Relaxed structures from a DFT study of the reaction C2H2(g) → C2H2* (addition to dangling bonds; one C atom bonds to the bare site) at a bare C atom on otherwise H-covered diamond(111)

They can include metastable forms and reference structures, such as a clean host or a free molecule. Learned potentials proposed many of the starting structures, and made any amorphous part.

A slab (C98H33, net moment 1 μB), relaxed in r2SCAN+rVV10 with the first 48 atoms held:
131
Lattice="10.0618 0 0 -5.0309 8.7138 0 0 0 22.5" pbc="T T F"
H 1.258 0.726 6
H 3.773 0.726 6
H 6.289 0.726 6
H 8.804 0.726 6
H 0 2.905 6
H 2.515 2.905 6
H 5.031 2.905 6
H 7.546 2.905 6
H -1.258 5.083 6
H 1.258 5.083 6
H 3.773 5.083 6
H 6.289 5.083 6
H -2.515 7.261 6
H 0 7.261 6
H 2.515 7.261 6
H 5.031 7.261 6
C 1.258 0.726 7.08
C 3.773 0.726 7.08
C 6.289 0.726 7.08
C 8.804 0.726 7.08
C 0 2.905 7.08
C 2.515 2.905 7.08
C 5.031 2.905 7.08
C 7.546 2.905 7.08
C -1.258 5.083 7.08
C 1.258 5.083 7.08
C 3.773 5.083 7.08
C 6.289 5.083 7.08
C -2.515 7.261 7.08
C 0 7.261 7.08
C 2.515 7.261 7.08
C 5.031 7.261 7.08
C 0 0 7.593
C 2.515 0 7.593
C 5.031 0 7.593
C 7.546 0 7.593
C -1.258 2.179 7.593
C 1.258 2.179 7.593
C 3.773 2.179 7.593
C 6.289 2.179 7.593
C -2.515 4.357 7.593
C 0 4.357 7.593
C 2.515 4.357 7.593
C 5.031 4.357 7.593
C -3.773 6.535 7.593
C -1.258 6.535 7.593
C 1.258 6.535 7.593
C 3.773 6.535 7.593
C 0 0 9.134
C 5.031 0 9.134
C 7.546 0 9.134
C -1.258 2.178 9.134
C 1.257 2.178 9.134
C 3.774 2.178 9.135
C 6.289 2.179 9.134
C -2.516 4.357 9.134
C -0.002 4.358 9.133
C 2.516 4.357 9.135
C 5.033 4.358 9.133
C -3.773 6.535 9.134
C -1.258 6.535 9.134
C 1.258 6.535 9.134
C 3.773 6.535 9.134
C -2.515 8.712 9.133
C 2.516 1.449 9.64
C 0 1.452 9.648
C 5.031 1.452 9.648
C 7.546 1.452 9.647
C -1.258 3.631 9.647
C 1.255 3.632 9.639
C 3.776 3.632 9.64
C 6.289 3.631 9.647
C -2.515 5.809 9.647
C 0 5.809 9.647
C 2.516 5.81 9.648
C 5.031 5.809 9.647
C -3.773 7.988 9.647
C -1.257 7.988 9.647
C 1.258 7.988 9.647
C 3.773 7.988 9.647
C 0 1.452 11.196
C 2.516 1.454 11.207
C 5.031 1.452 11.195
C 7.546 1.452 11.194
C -1.257 3.631 11.195
C 1.259 3.63 11.206
C 3.772 3.63 11.207
C 6.288 3.631 11.194
C -2.516 5.809 11.194
C 0 5.809 11.195
C 2.516 5.81 11.196
C 5.03 5.809 11.195
C -3.773 7.988 11.195
C -1.258 7.989 11.195
C 1.258 7.988 11.194
C 3.773 7.988 11.194
C 2.515 2.904 11.578
C 1.255 0.726 11.687
C 3.777 0.726 11.687
C 6.289 0.726 11.681
C 8.803 0.726 11.682
C -0.002 2.902 11.687
C 5.033 2.902 11.688
C 7.546 2.905 11.682
C -1.258 5.083 11.682
C 1.26 5.086 11.687
C 3.772 5.086 11.688
C 6.289 5.083 11.682
C -2.515 7.262 11.682
C 0 7.262 11.682
C 2.516 7.262 11.682
C 5.031 7.261 11.682
H 1.25 0.722 12.79
H 3.783 0.722 12.79
H 6.289 0.726 12.785
H 8.803 0.726 12.786
H -0.007 2.9 12.79
H 5.041 2.899 12.79
H 7.545 2.905 12.785
H -1.258 5.083 12.786
H 1.259 5.092 12.79
H 3.774 5.093 12.79
H 6.289 5.083 12.786
H -2.515 7.262 12.786
H 0 7.262 12.786
H 2.516 7.262 12.786
H 5.031 7.261 12.786
H 2.659 2.926 13.893
C 3.018 2.95 14.905
C 3.453 2.979 16.023
H 3.833 3.004 17.015
